Relaxed crystal structures

Na2MgSiO4 (Pc), relaxed in HSE06:
{"group": "Pn", "cell": {"a": 6.969, "b": 5.515, "c": 5.274, "beta": 89.79}, "sites": [["Na", "2a", 0.126, 0.1823, 0.49], ["Na", "2a", 0.8812, 0.333, 0.9865], ["Mg", "2a", 0.1319, 0.8145, 0.0003], ["Si", "2a", 0.8792, 0.6873, 0.5044], ["O", "2a", 0.0713, 0.7893, 0.361], ["O", "2a", 0.9092, 0.713, 0.8104], ["O", "2a", 0.1888, 0.1552, 0.9247], ["O", "2a", 0.8486, 0.4008, 0.4309]]}

K2MgSnO4 (Pc), relaxed in HSE06:
{"group": "Pn", "cell": {"a": 8.1, "b": 5.963, "c": 5.827, "beta": 90.12}, "sites": [["K", "2a", 0.125, 0.1898, 0.49], ["K", "2a", 0.8794, 0.2983, 0.9898], ["Mg", "2a", 0.1279, 0.8024, 0.0078], ["Sn", "2a", 0.8763, 0.6954, 0.5089], ["O", "2a", 0.0723, 0.7745, 0.3342], ["O", "2a", 0.9287, 0.7258, 0.8347], ["O", "2a", 0.1842, 0.118, 0.943], ["O", "2a", 0.8242, 0.3814, 0.4467]]}

K3Mg3H2F7 (P4/mmm), relaxed in HSE06:
{"group": "P4/mmm", "cell": {"a": 4.001, "c": 12.047}, "sites": [["Mg", "1a", 0, 0, 0], ["Mg", "2g", 0, 0, 0.3337], ["K", "2h", 0.5, 0.5, 0.1675], ["K", "1d", 0.5, 0.5, 0.5], ["H", "2f", 0, 0.5, 0], ["F", "2g", 0, 0, 0.1669], ["F", "1b", 0, 0, 0.5], ["F", "4i", 0, 0.5, 0.3337]]}

NH4AgMg2F6 (I-42m), relaxed in HSE06:
{"group": "I-42m", "cell": {"a": 5.707, "c": 7.921}, "sites": [["N", "2a", 0, 0, 0], ["Ag", "2b", 0, 0, 0.5], ["Mg", "4d", 0, 0.5, 0.25], ["F", "4c", 0, 0.5, 0], ["F", "8i", 0.2504, 0.2504, 0.2428], ["H", "8i", 0.1027, 0.1027, 0.0749]]}

AgMgPO4·H2O (Pc), relaxed in HSE06:
{"group": "Pn", "cell": {"a": 5.593, "b": 8.303, "c": 4.757, "beta": 87.53}, "sites": [["Ag", "2a", 0.05, 0.4511, 0.85], ["Mg", "2a", -0.1279, 0.9808, -0.0624], ["P", "2a", -0.1231, 0.2059, 0.3639], ["O", "2a", -0.131, 0.1852, 0.6844], ["O", "2a", 0.8715, 0.3849, 0.2882], ["O", "2a", 0.1025, 0.1236, 0.2259], ["O", "2a", 0.6659, 0.1133, 0.2374], ["O", "2a", -0.1189, 0.792, 0.2407], ["H", "2a", 0.0478, 0.7796, 0.2884], ["H", "2a", 0.7917, 0.8173, 0.4158]]}

Na3AgMg4(PO4)4·4H2O (P1), relaxed in HSE06:
{"group": "P1", "cell": {"a": 7.518, "b": 8.229, "c": 7.103, "alpha": 89.82, "beta": 99.11, "gamma": 90.33}, "sites": [["Ag", "1a", 0.454, 0.447, 0.3977], ["Na", "1a", 0.9393, 0.4325, 0.8791], ["Na", "1a", 0.9503, 0.5692, 0.3833], ["Na", "1a", 0.4359, 0.565, 0.8799], ["Mg", "1a", 0.9072, 0.9784, 0.0345], ["Mg", "1a", 0.4043, 0.9839, 0.533], ["Mg", "1a", 0.4046, 0.02, 0.0333], ["Mg", "1a", 0.9048, 0.0169, 0.5339], ["P", "1a", 0.1195, 0.2118, 0.2404], ["P", "1a", 0.6247, 0.2079, 0.744], ["P", "1a", 0.619, 0.7906, 0.2425], ["P", "1a", 0.1222, 0.79, 0.7431], ["O", "1a", 0.2763, 0.1916, 0.407], ["O", "1a", 0.7799, 0.1802, 0.9079], ["O", "1a", 0.7745, 0.8109, 0.4085], ["O", "1a", 0.277, 0.8161, 0.9087], ["O", "1a", 0.0767, 0.3892, 0.2002], ["O", "1a", 0.5975, 0.3902, 0.7143], ["O", "1a", 0.5811, 0.6111, 0.2002], ["O", "1a", 0.0912, 0.6097, 0.7067], ["O", "1a", 0.1647, 0.1237, 0.0595], ["O", "1a", 0.6642, 0.1223, 0.5597], ["O", "1a", 0.664, 0.8768, 0.0602], ["O", "1a", 0.1632, 0.8793, 0.5602], ["O", "1a", 0.9536, 0.1145, 0.2869], ["O", "1a", 0.4517, 0.1201, 0.7855], ["O", "1a", 0.4508, 0.8826, 0.2869], ["O", "1a", 0.9512, 0.8786, 0.7866], ["O", "1a", 0.0619, 0.7863, 0.1865], ["O", "1a", 0.5574, 0.7881, 0.6856], ["O", "1a", 0.5643, 0.2075, 0.18], ["O", "1a", 0.0594, 0.213, 0.6842], ["H", "1a", 0.1662, 0.7763, 0.1213], ["H", "1a", 0.6617, 0.7772, 0.6205], ["H", "1a", 0.671, 0.2164, 0.1182], ["H", "1a", 0.1633, 0.2241, 0.6183], ["H", "1a", 0.1093, 0.8215, 0.3165], ["H", "1a", 0.6049, 0.8203, 0.8166], ["H", "1a", 0.6076, 0.1808, 0.3135], ["H", "1a", 0.107, 0.1805, 0.8152]]}

K3AgMg4(PO4)4·4H2O (P1), relaxed in r2SCAN:
{"group": "P1", "cell": {"a": 7.498, "b": 8.171, "c": 7.167, "alpha": 88, "beta": 98.83, "gamma": 91.97}, "sites": [["Ag", "1a", 0.4017, 0.4788, 0.4248], ["K", "1a", 0.8429, 0.5386, 0.9696], ["K", "1a", 0.8719, 0.4699, 0.4564], ["K", "1a", 0.3513, 0.4723, 0.9365], ["Mg", "1a", 0.9074, 0.99, 0.0308], ["Mg", "1a", 0.405, 0.9743, 0.532], ["Mg", "1a", 0.4048, 0.0181, 0.0292], ["Mg", "1a", 0.9085, 0.0185, 0.529], ["P", "1a", 0.1359, 0.2142, 0.2395], ["P", "1a", 0.6283, 0.2123, 0.7325], ["P", "1a", 0.6193, 0.7913, 0.2483], ["P", "1a", 0.1153, 0.7924, 0.7502], ["O", "1a", 0.2882, 0.1736, 0.4008], ["O", "1a", 0.7819, 0.1907, 0.899], ["O", "1a", 0.773, 0.8191, 0.4122], ["O", "1a", 0.2723, 0.8217, 0.9108], ["O", "1a", 0.1218, 0.4001, 0.2159], ["O", "1a", 0.5963, 0.3952, 0.6937], ["O", "1a", 0.5853, 0.6079, 0.2179], ["O", "1a", 0.0736, 0.6111, 0.7293], ["O", "1a", 0.1696, 0.1344, 0.0532], ["O", "1a", 0.6718, 0.1284, 0.5533], ["O", "1a", 0.6643, 0.8783, 0.0624], ["O", "1a", 0.1571, 0.8778, 0.5623], ["O", "1a", 0.9545, 0.1307, 0.2797], ["O", "1a", 0.4539, 0.12, 0.7782], ["O", "1a", 0.4471, 0.878, 0.286], ["O", "1a", 0.9457, 0.8847, 0.7901], ["O", "1a", 0.0497, 0.792, 0.1835], ["O", "1a", 0.5519, 0.7845, 0.6849], ["O", "1a", 0.5629, 0.2148, 0.166], ["O", "1a", 0.0667, 0.2157, 0.6675], ["H", "1a", 0.1636, 0.786, 0.1338], ["H", "1a", 0.664, 0.7843, 0.6307], ["H", "1a", 0.6756, 0.2108, 0.1133], ["H", "1a", 0.1831, 0.2084, 0.6232], ["H", "1a", 0.0817, 0.8051, 0.32], ["H", "1a", 0.5851, 0.8101, 0.8185], ["H", "1a", 0.5923, 0.1931, 0.3024], ["H", "1a", 0.0895, 0.1978, 0.8047]]}

Rb3AgMg4(PO4)4·4H2O (P1), relaxed in r2SCAN:
{"group": "P1", "cell": {"a": 7.567, "b": 8.446, "c": 7.201, "alpha": 87.07, "beta": 98.91, "gamma": 92.99}, "sites": [["Ag", "1a", 0.4117, 0.4594, 0.4123], ["Rb", "1a", 0.8329, 0.538, 0.9713], ["Rb", "1a", 0.8785, 0.4713, 0.451], ["Rb", "1a", 0.3513, 0.4736, 0.9218], ["Mg", "1a", 0.9068, 0.9895, 0.0314], ["Mg", "1a", 0.4044, 0.9737, 0.5321], ["Mg", "1a", 0.4051, 0.0181, 0.0292], ["Mg", "1a", 0.9083, 0.018, 0.5284], ["P", "1a", 0.1399, 0.2061, 0.2371], ["P", "1a", 0.631, 0.2028, 0.7288], ["P", "1a", 0.6153, 0.7985, 0.2523], ["P", "1a", 0.1128, 0.8023, 0.753], ["O", "1a", 0.2909, 0.1673, 0.3985], ["O", "1a", 0.7828, 0.1835, 0.8956], ["O", "1a", 0.7683, 0.8251, 0.4152], ["O", "1a", 0.2686, 0.8298, 0.913], ["O", "1a", 0.129, 0.3862, 0.2117], ["O", "1a", 0.5993, 0.3792, 0.6843], ["O", "1a", 0.5758, 0.621, 0.225], ["O", "1a", 0.0688, 0.6272, 0.7317], ["O", "1a", 0.1723, 0.1293, 0.0529], ["O", "1a", 0.674, 0.1215, 0.5524], ["O", "1a", 0.6631, 0.8815, 0.0659], ["O", "1a", 0.1552, 0.8857, 0.5648], ["O", "1a", 0.9587, 0.1246, 0.2779], ["O", "1a", 0.4574, 0.1126, 0.7761], ["O", "1a", 0.4469, 0.8844, 0.2874], ["O", "1a", 0.9457, 0.8906, 0.792], ["O", "1a", 0.0486, 0.7974, 0.1884], ["O", "1a", 0.5491, 0.7879, 0.6885], ["O", "1a", 0.5692, 0.2099, 0.1634], ["O", "1a", 0.0728, 0.2099, 0.6664], ["H", "1a", 0.1609, 0.7934, 0.1377], ["H", "1a", 0.6587, 0.79, 0.6312], ["H", "1a", 0.6789, 0.2032, 0.1079], ["H", "1a", 0.1865, 0.1991, 0.6207], ["H", "1a", 0.0817, 0.8137, 0.3233], ["H", "1a", 0.5844, 0.8168, 0.8195], ["H", "1a", 0.5997, 0.1848, 0.2986], ["H", "1a", 0.0957, 0.1885, 0.8027]]}

K3AgMg4(AsO4)4·4H2O (P1), relaxed in HSE06:
{"group": "P1", "cell": {"a": 7.703, "b": 8.53, "c": 7.345, "alpha": 88.12, "beta": 98.56, "gamma": 91.66}, "sites": [["Ag", "1a", 0.4094, 0.4656, 0.422], ["K", "1a", 0.8454, 0.5332, 0.975], ["K", "1a", 0.8763, 0.4713, 0.4663], ["K", "1a", 0.3508, 0.4768, 0.9423], ["Mg", "1a", 0.9046, 0.9895, 0.0309], ["Mg", "1a", 0.4023, 0.9753, 0.5318], ["Mg", "1a", 0.4042, 0.015, 0.0289], ["Mg", "1a", 0.9076, 0.0165, 0.529], ["As", "1a", 0.136, 0.2118, 0.2408], ["As", "1a", 0.6287, 0.2106, 0.7353], ["As", "1a", 0.621, 0.7895, 0.2517], ["As", "1a", 0.1166, 0.7922, 0.7526], ["O", "1a", 0.2973, 0.1774, 0.4169], ["O", "1a", 0.7886, 0.1914, 0.9166], ["O", "1a", 0.7826, 0.8156, 0.4285], ["O", "1a", 0.2817, 0.8179, 0.9267], ["O", "1a", 0.1184, 0.4066, 0.2181], ["O", "1a", 0.5913, 0.4026, 0.6986], ["O", "1a", 0.5863, 0.5962, 0.2228], ["O", "1a", 0.0698, 0.6019, 0.7371], ["O", "1a", 0.1728, 0.1268, 0.0443], ["O", "1a", 0.6768, 0.1257, 0.5439], ["O", "1a", 0.6673, 0.8797, 0.0537], ["O", "1a", 0.16, 0.881, 0.5527], ["O", "1a", 0.9476, 0.1167, 0.2809], ["O", "1a", 0.4467, 0.1072, 0.7791], ["O", "1a", 0.4409, 0.8877, 0.2872], ["O", "1a", 0.94, 0.8966, 0.7898], ["O", "1a", 0.048, 0.7993, 0.1767], ["O", "1a", 0.5524, 0.7968, 0.68], ["O", "1a", 0.5596, 0.2035, 0.1619], ["O", "1a", 0.0644, 0.2069, 0.6634], ["H", "1a", 0.1587, 0.795, 0.1269], ["H", "1a", 0.6612, 0.7948, 0.6263], ["H", "1a", 0.6682, 0.2031, 0.1072], ["H", "1a", 0.1766, 0.2011, 0.6171], ["H", "1a", 0.0794, 0.812, 0.3092], ["H", "1a", 0.5856, 0.8186, 0.8103], ["H", "1a", 0.5919, 0.1835, 0.2941], ["H", "1a", 0.0895, 0.1886, 0.7964]]}

K3AgMg4(AsO4)2(PO4)2·4H2O (P1), relaxed in HSE06:
{"group": "P1", "cell": {"a": 7.646, "b": 8.371, "c": 7.252, "alpha": 88.26, "beta": 98.5, "gamma": 91.7}, "sites": [["Ag", "1a", 0.4107, 0.4731, 0.4326], ["K", "1a", 0.8411, 0.5348, 0.9716], ["K", "1a", 0.8657, 0.4652, 0.4624], ["K", "1a", 0.3564, 0.4744, 0.9466], ["Mg", "1a", 0.8997, 0.9847, 0.0301], ["Mg", "1a", 0.4075, 0.9767, 0.5315], ["Mg", "1a", 0.4082, 0.0133, 0.0292], ["Mg", "1a", 0.9022, 0.0165, 0.5286], ["As", "1a", 0.1346, 0.2151, 0.2382], ["As", "1a", 0.1172, 0.7866, 0.7479], ["P", "1a", 0.6283, 0.2044, 0.7381], ["P", "1a", 0.6198, 0.7933, 0.2528], ["O", "1a", 0.297, 0.1801, 0.4162], ["O", "1a", 0.7773, 0.1824, 0.9031], ["O", "1a", 0.7704, 0.8208, 0.4137], ["O", "1a", 0.2826, 0.8149, 0.9242], ["O", "1a", 0.1166, 0.4129, 0.2145], ["O", "1a", 0.5941, 0.3829, 0.7055], ["O", "1a", 0.5822, 0.6138, 0.2306], ["O", "1a", 0.0733, 0.5925, 0.7297], ["O", "1a", 0.1733, 0.1269, 0.0406], ["O", "1a", 0.6736, 0.128, 0.5588], ["O", "1a", 0.6658, 0.8704, 0.0668], ["O", "1a", 0.1608, 0.8798, 0.5474], ["O", "1a", 0.9429, 0.1206, 0.278], ["O", "1a", 0.4601, 0.1098, 0.7811], ["O", "1a", 0.4545, 0.8851, 0.2881], ["O", "1a", 0.9355, 0.8873, 0.7866], ["O", "1a", 0.0496, 0.797, 0.1758], ["O", "1a", 0.5506, 0.7873, 0.6809], ["O", "1a", 0.5613, 0.2088, 0.1645], ["O", "1a", 0.0635, 0.2055, 0.663], ["H", "1a", 0.1599, 0.7915, 0.1233], ["H", "1a", 0.66, 0.7889, 0.6262], ["H", "1a", 0.6698, 0.2046, 0.1081], ["H", "1a", 0.1754, 0.202, 0.6133], ["H", "1a", 0.0829, 0.8099, 0.3101], ["H", "1a", 0.5829, 0.8103, 0.8126], ["H", "1a", 0.5927, 0.1868, 0.2977], ["H", "1a", 0.091, 0.1885, 0.7979]]}

K2Mg(O2)2 (I-42d), relaxed in r2SCAN:
{"group": "I-42d", "cell": {"a": 7.986, "c": 6.417}, "sites": [["Mg", "4a", 0, 0, 0], ["K", "8d", 0.3729, 0.25, 0.125], ["O", "16e", 0.0553, 0.1787, 0.2034]]}
